Relaxed structures from a DFT study of the etch step (*O)3Si(OH) + HF(g) → (*O)3SiF + H2O(g) (HF replacing OH) on amorphous SiO2 with 2.1 OSiMe3 and 2.1 OH per nm²

They can include metastable forms, forms that only their symmetry keeps from distorting, and reference structures, such as a clean host or a free molecule. Many lattices were held, and may come from another functional. Learned potentials proposed many of the starting structures, and made any amorphous part.

A slab (9 C, 1 F, 37 H, 60 O and 32 Si atoms), relaxed in r2SCAN+rVV10 with the first 34 atoms held:
139
Lattice="12.0481 0 0 -0.1842 12.0409 0 0 0 27.5" pbc="T T F"
H 6.495 8.504 6
H 1.397 2.37 6.221
H 5.891 4.253 6.189
H 11.44 11.547 6.235
O 0.269 11.591 6.618
O 0.771 2.226 6.933
O 8.161 3.645 7.092
H 10.633 4.226 7.212
Si 6.606 3.958 7.436
Si 6.571 8.685 7.449
Si 0.771 0.764 7.654
O 7.192 10.182 7.743
H 2.94 4.14 7.884
Si 9.444 3.98 8.027
O 5.941 2.668 8.148
O 7.549 7.546 8.092
O 5.076 8.57 8.086
O 2.237 0.405 8.21
O 6.488 5.182 8.481
O 9.145 0.083 8.704
O 11.695 0.874 8.784
O 9.067 5.368 8.81
O 3.884 10.753 8.875
O 9.703 2.679 8.951
Si 7.654 6.183 8.968
Si 7.948 10.878 9
Si 3.326 0.06 9.347
Si 10.2 1.178 9.301
Si 4.285 9.267 9.312
O 8.806 9.659 9.647
O 2.968 8.441 9.835
O 6.863 11.426 10.101
O 5.329 9.28 10.562
O 2.308 11.819 10.685
Si 3.013 4.296 9.329
O 3.027 5.893 9.447
O 4.476 1.16 9.662
Si 5.365 2.515 9.668
O 4.381 3.743 9.993
O 1.802 3.604 10.159
O 7.314 6.444 10.528
Si 2.859 7.015 10.566
O 6.535 2.624 10.803
O 10.33 1.085 10.907
Si 9.201 9.475 11.212
O 1.415 6.778 11.264
O 10.682 10.021 11.467
O 11.738 3.245 11.569
O 4.146 7.021 11.57
Si 1.306 3.315 11.68
O 9.007 7.968 11.726
Si 7.104 11.483 11.698
O 9.049 3.166 11.777
Si 10.455 2.342 11.938
Si 4.967 8.394 11.91
Si 7.608 2.446 12.009
Si 7.667 7.077 11.967
Si 2.007 0.295 12.137
O 7.92 0.859 12.086
O 8.177 10.359 12.11
O 1.985 1.928 12.221
O 0.313 11.841 12.363
O 6.412 7.989 12.515
O 1.695 4.578 12.651
Si 1.165 6.125 12.735
O 5.841 11.254 12.685
O 3.963 9.241 12.85
Si 11.41 10.617 12.782
O 7.962 5.996 13.113
O 11.693 6.171 13.298
O 0.255 9.378 13.31
O 2.751 11.616 13.262
O 10.707 1.817 13.437
O 7.124 2.809 13.515
O 1.946 7.189 13.703
O 10.308 11.233 13.826
Si 3.349 10.265 13.945
Si 1.143 8.478 14.33
H 7.95 10.329 14.341
Si 5.908 11.284 14.324
Si 10.276 0.685 14.506
Si 8.307 6.221 14.704
O 6.159 0.758 14.825
Si 7.339 1.859 14.837
Si 11.239 6.558 14.84
O 9.708 7.051 14.783
O 8.723 1.011 14.863
O 2.269 9.497 14.879
O 7.144 10.354 14.881
O 4.557 10.672 14.928
H 6.88 7.922 15.115
H 4.325 3.762 15.168
O 7.122 7.048 15.439
O 0.091 7.834 15.367
O 8.606 4.846 15.453
H 5.326 5.164 15.596
H 7.952 4.182 15.733
O 11.174 0.748 15.823
O 11.534 5.317 15.791
C 4.755 4.324 16.004
O 7.139 2.771 16.146
H 10.802 9.698 16.164
H 7.378 10.934 16.495
H 0.471 2.617 16.593
H 1.906 3.643 16.59
H 3.926 4.749 16.58
H 1.494 11.117 16.643
H 4.401 1.231 16.876
Si 5.817 3.251 17.089
C 0.998 3.397 17.148
C 10.503 10.226 17.07
H 9.412 10.283 17.104
Si 11.273 11.912 17.222
H 1.748 0.699 17.341
Si 11.963 4.891 17.334
F 7.346 11.404 17.312
C 1.068 11.769 17.41
H 1.739 6.56 17.537
C 4.919 1.745 17.69
H 9.828 3.737 17.792
H 10.816 9.607 17.919
H 5.607 1.029 18.148
H 1.3 2.986 18.117
H 7.103 5.102 18.089
C 0.856 6.29 18.125
H 0.24 7.188 18.224
C 10.402 4.532 18.275
H 9.765 5.422 18.305
H 9.599 0.947 18.413
H 4.17 2.028 18.438
H 1.323 11.333 18.382
C 6.567 4.229 18.474
C 10.663 0.796 18.622
H 11.124 1.772 18.788
H 7.273 3.626 19.052
H 1.197 6.005 19.126
H 5.792 4.589 19.157
H 10.607 4.231 19.307
H 10.739 0.224 19.552

A slab (9 C, 1 F, 35 H, 59 O and 32 Si atoms), relaxed in r2SCAN+rVV10 with the first 34 atoms held:
136
Lattice="12.0481 0 0 -0.1842 12.0409 0 0 0 27.5" pbc="T T F"
H 6.495 8.504 6
H 1.397 2.37 6.221
H 5.891 4.253 6.189
H 11.44 11.547 6.235
O 0.269 11.591 6.618
O 0.771 2.226 6.933
O 8.161 3.645 7.092
H 10.633 4.226 7.212
Si 6.606 3.958 7.436
Si 6.571 8.685 7.449
Si 0.771 0.764 7.654
O 7.192 10.182 7.743
H 2.94 4.14 7.884
Si 9.444 3.98 8.027
O 5.941 2.668 8.148
O 7.549 7.546 8.092
O 5.076 8.57 8.086
O 2.237 0.405 8.21
O 6.488 5.182 8.481
O 9.145 0.083 8.704
O 11.695 0.874 8.784
O 9.067 5.368 8.81
O 3.884 10.753 8.875
O 9.703 2.679 8.951
Si 7.654 6.183 8.968
Si 7.948 10.878 9
Si 3.326 0.06 9.347
Si 10.2 1.178 9.301
Si 4.285 9.267 9.312
O 8.806 9.659 9.647
O 2.968 8.441 9.835
O 6.863 11.426 10.101
O 5.329 9.28 10.562
O 2.308 11.819 10.685
Si 3.01 4.295 9.33
O 3.019 5.892 9.451
O 4.474 1.16 9.662
Si 5.362 2.515 9.665
O 4.378 3.743 9.993
O 1.797 3.604 10.16
O 7.307 6.449 10.525
Si 2.856 7.016 10.568
O 6.536 2.622 10.793
O 10.332 1.092 10.908
Si 9.202 9.476 11.213
O 1.415 6.785 11.274
O 10.684 10.023 11.464
O 11.737 3.25 11.579
O 4.145 7.02 11.57
Si 1.305 3.317 11.682
O 9.015 7.962 11.716
Si 7.112 11.476 11.703
O 9.042 3.168 11.785
Si 10.451 2.346 11.943
Si 4.971 8.39 11.908
Si 7.603 2.44 12.001
Si 7.675 7.078 11.961
Si 2.005 0.297 12.134
O 7.922 0.858 12.086
O 8.174 10.349 12.097
O 1.988 1.931 12.223
O 0.314 11.844 12.354
O 6.41 7.974 12.524
O 1.701 4.581 12.651
Si 1.168 6.126 12.743
O 5.846 11.264 12.698
O 3.965 9.238 12.849
Si 11.405 10.624 12.779
O 7.981 5.979 13.088
O 11.699 6.161 13.315
O 0.254 9.385 13.308
O 2.753 11.618 13.259
O 10.696 1.824 13.444
O 7.084 2.802 13.498
O 1.939 7.194 13.716
O 10.32 11.251 13.823
Si 3.342 10.262 13.938
Si 1.132 8.486 14.333
Si 5.894 11.298 14.331
Si 10.251 0.686 14.501
Si 8.34 6.129 14.679
Si 7.318 1.876 14.829
O 9.711 6.997 14.807
F 7.11 10.428 14.844
O 6.152 0.756 14.865
O 8.704 1.045 14.874
H 4.19 3.386 14.887
Si 11.253 6.548 14.857
O 2.264 9.502 14.881
O 4.549 10.666 14.926
H 5.19 4.847 14.987
H 6.767 7.674 15.076
O 8.682 4.722 15.353
O 0.076 7.85 15.374
O 7.119 6.864 15.46
C 4.612 4.127 15.575
H 8.016 4.13 15.744
O 11.121 0.754 15.845
O 11.587 5.317 15.813
H 3.776 4.674 16.023
O 7.083 2.791 16.14
H 10.468 9.675 16.212
H 0.437 2.596 16.71
H 8.995 10.503 16.719
H 1.88 3.607 16.818
H 1.189 10.944 16.814
Si 5.669 3.346 16.89
H 4.499 1.164 16.954
C 10.037 10.308 16.992
Si 10.99 11.886 17.246
C 0.924 3.378 17.299
Si 11.902 4.893 17.383
H 6.727 5.446 17.644
C 0.733 11.549 17.604
H 1.487 0.439 17.681
C 4.822 1.901 17.693
H 9.741 3.753 17.735
H 1.695 6.523 17.695
H 10.027 9.725 17.92
C 6.249 4.593 18.135
H 3.935 2.24 18.238
C 10.279 4.566 18.23
H 9.64 5.454 18.192
C 0.76 6.293 18.214
H 0.16 7.208 18.227
H 9.356 1.125 18.328
H 1.139 2.977 18.295
H 5.481 1.399 18.409
H 0.851 11.004 18.546
C 10.38 0.845 18.599
H 5.401 4.975 18.712
H 10.933 1.764 18.806
H 6.964 4.153 18.836
H 1.005 6.038 19.25
H 10.42 4.296 19.282
H 10.332 0.265 19.527

A slab (9 C, 1 F, 35 H, 59 O and 32 Si atoms), relaxed in r2SCAN+rVV10 with the first 34 atoms held:
136
Lattice="12.0481 0 0 -0.1842 12.0409 0 0 0 27.5" pbc="T T F"
H 6.495 8.504 6
H 1.397 2.37 6.221
H 5.891 4.253 6.189
H 11.44 11.547 6.235
O 0.269 11.591 6.618
O 0.771 2.226 6.933
O 8.161 3.645 7.092
H 10.633 4.226 7.212
Si 6.606 3.958 7.436
Si 6.571 8.685 7.449
Si 0.771 0.764 7.654
O 7.192 10.182 7.743
H 2.94 4.14 7.884
Si 9.444 3.98 8.027
O 5.941 2.668 8.148
O 7.549 7.546 8.092
O 5.076 8.57 8.086
O 2.237 0.405 8.21
O 6.488 5.182 8.481
O 9.145 0.083 8.704
O 11.695 0.874 8.784
O 9.067 5.368 8.81
O 3.884 10.753 8.875
O 9.703 2.679 8.951
Si 7.654 6.183 8.968
Si 7.948 10.878 9
Si 3.326 0.06 9.347
Si 10.2 1.178 9.301
Si 4.285 9.267 9.312
O 8.806 9.659 9.647
O 2.968 8.441 9.835
O 6.863 11.426 10.101
O 5.329 9.28 10.562
O 2.308 11.819 10.685
Si 3.01 4.295 9.33
O 3.016 5.892 9.454
O 4.473 1.161 9.662
Si 5.362 2.515 9.665
O 4.379 3.744 9.992
O 1.799 3.6 10.158
O 7.306 6.449 10.525
Si 2.854 7.017 10.57
O 6.536 2.62 10.793
O 10.334 1.093 10.908
Si 9.202 9.476 11.213
O 1.413 6.785 11.277
O 10.684 10.023 11.469
O 11.739 3.253 11.578
O 4.144 7.021 11.572
Si 1.307 3.316 11.681
O 9.016 7.961 11.713
Si 7.113 11.476 11.703
O 9.043 3.169 11.78
Si 10.453 2.349 11.941
Si 4.971 8.391 11.909
Si 7.605 2.44 11.999
Si 7.674 7.081 11.959
Si 2.005 0.296 12.134
O 7.925 0.858 12.086
O 8.174 10.349 12.097
O 1.987 1.929 12.223
O 0.315 11.841 12.357
O 6.411 7.977 12.522
O 1.708 4.579 12.649
Si 1.172 6.123 12.747
O 5.848 11.265 12.7
Si 11.403 10.625 12.785
O 3.967 9.24 12.851
O 7.98 5.984 13.089
O 11.707 6.145 13.331
O 0.245 9.383 13.321
O 2.753 11.618 13.259
O 10.697 1.831 13.443
O 7.089 2.802 13.496
O 1.943 7.195 13.716
O 10.319 11.258 13.826
Si 3.343 10.264 13.939
Si 1.133 8.484 14.338
Si 5.895 11.299 14.333
Si 10.256 0.695 14.504
H 4.304 3.334 14.701
Si 8.338 6.149 14.678
Si 7.322 1.881 14.83
O 9.715 7.008 14.802
F 7.106 10.424 14.848
O 6.16 0.756 14.866
O 8.711 1.055 14.884
H 5.194 4.857 14.871
Si 11.253 6.544 14.868
O 2.265 9.501 14.881
O 4.547 10.673 14.928
H 6.813 7.738 15.093
C 4.622 4.1 15.417
O 8.668 4.741 15.357
O 0.086 7.839 15.383
O 7.126 6.902 15.454
H 8.003 4.147 15.746
O 11.135 0.766 15.842
H 3.719 4.589 15.797
O 11.561 5.317 15.839
O 7.072 2.802 16.134
H 10.508 9.667 16.194
H 9.037 10.496 16.71
H 1.239 10.967 16.743
H 0.494 2.651 16.764
Si 5.626 3.38 16.808
H 4.439 1.206 16.916
H 1.879 3.726 16.992
C 10.082 10.301 16.976
Si 11.036 11.879 17.229
C 0.902 3.444 17.398
Si 11.801 4.904 17.425
H 6.64 5.516 17.528
H 1.534 0.444 17.644
C 4.755 1.964 17.637
C 0.788 11.551 17.551
H 9.684 3.65 17.679
H 1.477 6.64 17.849
H 10.079 9.718 17.903
C 6.15 4.675 18.026
H 9.48 5.342 18.134
H 3.862 2.325 18.157
C 10.161 4.487 18.195
C 0.53 6.347 18.312
H 11.923 7.224 18.3
H 9.415 1.087 18.369
H 5.399 1.481 18.378
H 1.064 3.034 18.4
H 0.923 10.985 18.479
C 10.447 0.812 18.613
H 5.278 5.07 18.557
H 10.995 1.733 18.823
H 6.839 4.264 18.771
H 10.275 4.221 19.251
H 0.731 6.094 19.358
H 10.422 0.218 19.532

A slab (9 C, 1 F, 35 H, 59 O and 32 Si atoms), relaxed in r2SCAN+rVV10 with the first 34 atoms held:
136
Lattice="12.0481 0 0 -0.1842 12.0409 0 0 0 27.5" pbc="T T F"
H 6.495 8.504 6
H 1.397 2.37 6.221
H 5.891 4.253 6.189
H 11.44 11.547 6.236
O 0.269 11.59 6.618
O 0.771 2.226 6.933
O 8.161 3.645 7.092
H 10.634 4.226 7.212
Si 6.606 3.958 7.436
Si 6.571 8.685 7.449
Si 0.771 0.764 7.654
O 7.192 10.182 7.744
H 2.94 4.14 7.884
Si 9.444 3.98 8.027
O 5.941 2.668 8.148
O 7.549 7.546 8.092
O 5.076 8.57 8.086
O 2.237 0.405 8.21
O 6.488 5.182 8.481
O 9.145 0.083 8.704
O 11.695 0.874 8.784
O 9.067 5.368 8.81
O 3.884 10.753 8.875
O 9.703 2.679 8.951
Si 7.654 6.183 8.968
Si 7.948 10.878 9
Si 3.326 0.06 9.346
Si 10.2 1.178 9.301
Si 4.285 9.267 9.312
O 8.806 9.659 9.647
O 2.968 8.441 9.835
O 6.863 11.426 10.101
O 5.329 9.28 10.562
O 2.308 11.819 10.685
Si 3.011 4.295 9.33
O 3.021 5.892 9.449
O 4.474 1.16 9.662
Si 5.362 2.515 9.665
O 4.378 3.742 9.993
O 1.798 3.604 10.159
O 7.308 6.45 10.524
Si 2.857 7.016 10.567
O 6.536 2.62 10.793
O 10.333 1.093 10.908
Si 9.2 9.475 11.213
O 1.416 6.783 11.271
O 10.683 10.023 11.464
O 11.737 3.25 11.578
O 4.146 7.019 11.57
Si 1.305 3.316 11.682
O 9.016 7.961 11.715
Si 7.112 11.475 11.703
O 9.041 3.168 11.786
Si 10.452 2.347 11.944
Si 4.972 8.39 11.909
Si 7.603 2.439 12.001
Si 7.675 7.079 11.961
Si 2.004 0.296 12.133
O 7.926 0.857 12.084
O 8.17 10.346 12.097
O 1.988 1.93 12.223
O 0.313 11.844 12.353
O 6.41 7.973 12.524
O 1.701 4.58 12.651
Si 1.169 6.125 12.74
O 5.846 11.27 12.701
Si 11.404 10.624 12.778
O 3.967 9.237 12.851
O 7.981 5.98 13.087
O 11.698 6.163 13.307
O 0.253 9.385 13.309
O 2.75 11.616 13.259
O 10.697 1.826 13.445
O 7.081 2.797 13.497
O 1.939 7.192 13.714
O 10.318 11.251 13.821
Si 3.342 10.261 13.938
Si 1.132 8.484 14.332
Si 5.893 11.3 14.335
Si 10.252 0.687 14.5
Si 8.347 6.117 14.677
Si 7.32 1.876 14.83
O 9.712 6.993 14.808
F 7.106 10.427 14.847
O 6.154 0.756 14.872
O 8.706 1.044 14.874
H 4.228 3.416 14.858
Si 11.255 6.544 14.851
O 2.264 9.499 14.88
O 4.546 10.671 14.928
H 5.224 4.879 14.975
H 6.787 7.663 15.128
O 8.702 4.7 15.326
O 0.077 7.845 15.373
O 7.128 6.833 15.477
C 4.639 4.156 15.553
H 8.043 4.116 15.742
O 11.126 0.75 15.841
O 11.593 5.307 15.799
H 3.797 4.702 15.992
O 7.092 2.794 16.139
H 10.481 9.657 16.202
H 0.465 2.593 16.699
H 9.01 10.499 16.697
H 1.895 3.624 16.799
H 1.207 10.927 16.766
H 4.47 1.209 16.949
Si 5.68 3.371 16.879
C 10.049 10.295 16.977
Si 11.012 11.867 17.232
C 0.945 3.382 17.284
Si 11.897 4.88 17.369
H 6.731 5.474 17.634
C 0.758 11.522 17.567
H 1.515 0.409 17.654
C 4.814 1.94 17.686
H 9.749 3.704 17.699
H 1.654 6.547 17.707
H 10.029 9.715 17.906
C 6.274 4.609 18.124
H 3.938 2.294 18.24
C 10.273 4.522 18.2
H 9.622 5.401 18.161
C 0.72 6.293 18.217
H 0.099 7.194 18.231
H 1.167 2.984 18.28
H 9.395 1.095 18.351
H 5.47 1.425 18.395
H 0.882 10.963 18.5
C 10.425 0.821 18.602
H 5.439 4.975 18.73
H 10.978 1.744 18.794
H 7.011 4.166 18.8
H 10.409 4.25 19.252
H 0.962 6.036 19.253
H 10.4 0.244 19.532

A slab (9 C, 1 F, 35 H, 59 O and 32 Si atoms), relaxed in r2SCAN+rVV10 with the first 34 atoms held:
136
Lattice="12.0481 0 0 -0.1842 12.0409 0 0 0 27.5" pbc="T T F"
H 6.495 8.504 6
H 1.397 2.37 6.221
H 5.891 4.253 6.189
H 11.44 11.547 6.235
O 0.269 11.591 6.618
O 0.771 2.226 6.933
O 8.161 3.645 7.092
H 10.633 4.226 7.212
Si 6.606 3.958 7.436
Si 6.571 8.685 7.449
Si 0.771 0.764 7.654
O 7.192 10.182 7.743
H 2.94 4.14 7.884
Si 9.444 3.98 8.027
O 5.941 2.668 8.148
O 7.549 7.546 8.092
O 5.076 8.57 8.086
O 2.237 0.405 8.21
O 6.488 5.182 8.481
O 9.145 0.083 8.704
O 11.695 0.874 8.784
O 9.067 5.368 8.81
O 3.884 10.753 8.875
O 9.703 2.679 8.951
Si 7.654 6.183 8.968
Si 7.948 10.878 9
Si 3.326 0.06 9.347
Si 10.2 1.178 9.301
Si 4.285 9.267 9.312
O 8.806 9.659 9.647
O 2.968 8.441 9.835
O 6.863 11.426 10.101
O 5.329 9.28 10.562
O 2.308 11.819 10.685
Si 3.011 4.293 9.329
O 3.02 5.891 9.452
O 4.472 1.161 9.66
Si 5.362 2.514 9.664
O 4.377 3.742 9.993
O 1.797 3.6 10.155
O 7.296 6.468 10.514
Si 2.859 7.017 10.565
O 6.537 2.622 10.785
O 10.338 1.097 10.908
Si 9.188 9.477 11.218
O 1.415 6.788 11.269
O 10.672 10.016 11.481
O 11.731 3.266 11.572
O 4.14 7.025 11.576
Si 1.299 3.314 11.675
O 9.008 7.962 11.733
Si 7.105 11.489 11.706
O 9.036 3.171 11.776
Si 10.446 2.357 11.938
Si 4.977 8.39 11.914
Si 7.594 2.449 12.004
Si 7.671 7.071 11.957
Si 1.997 0.292 12.132
O 7.927 0.868 12.082
O 8.157 10.35 12.097
O 1.972 1.926 12.221
O 0.307 11.834 12.349
O 6.406 7.946 12.535
O 1.705 4.578 12.645
Si 1.176 6.122 12.731
O 5.838 11.298 12.704
Si 11.388 10.631 12.791
O 3.983 9.24 12.867
O 7.99 5.91 13.013
O 11.703 6.145 13.304
O 0.226 9.39 13.346
O 2.737 11.609 13.259
O 10.717 1.837 13.437
O 7.05 2.833 13.481
O 1.928 7.192 13.717
O 10.308 11.269 13.831
Si 3.353 10.27 13.946
Si 1.129 8.486 14.339
Si 5.891 11.37 14.341
Si 10.236 0.713 14.495
Si 8.511 5.731 14.537
O 9.119 4.238 14.714
Si 11.276 6.512 14.849
O 6.152 0.829 14.859
O 8.7 1.091 14.855
Si 7.326 1.963 14.85
O 9.694 6.819 14.851
O 2.272 9.491 14.882
F 7.114 10.515 14.859
O 4.546 10.719 14.93
H 5.091 4.719 15.117
H 9.966 4.18 15.176
H 3.988 3.349 15.302
O 0.069 7.818 15.377
H 6.768 6.774 15.451
O 7.284 5.972 15.569
O 11.111 0.789 15.841
C 4.565 4.103 15.849
O 11.611 5.243 15.785
O 7.115 2.823 16.18
H 10.47 9.691 16.21
H 3.854 4.747 16.377
H 9.003 10.544 16.693
H 1.195 10.949 16.721
H 0.493 2.58 16.773
H 1.914 3.617 16.918
Si 5.767 3.306 17.035
C 10.038 10.334 16.981
H 4.62 1.102 17.075
Si 11.013 11.901 17.225
C 0.946 3.378 17.367
Si 11.896 4.871 17.391
C 0.762 11.538 17.535
H 1.533 0.415 17.629
H 9.699 3.724 17.622
H 1.608 6.582 17.704
C 4.973 1.815 17.825
H 6.842 5.341 17.933
H 10.011 9.761 17.914
C 10.225 4.535 18.137
H 9.591 5.427 18.072
C 0.678 6.316 18.215
H 0.04 7.204 18.221
H 9.426 1.138 18.382
H 4.11 2.121 18.427
H 1.131 2.993 18.375
C 6.355 4.464 18.362
H 5.669 1.293 18.489
H 0.889 10.964 18.459
C 10.456 0.85 18.616
H 11.022 1.763 18.813
H 7.073 3.963 19.019
H 5.516 4.799 18.981
H 10.298 4.26 19.193
H 0.926 6.072 19.253
H 10.437 0.262 19.539
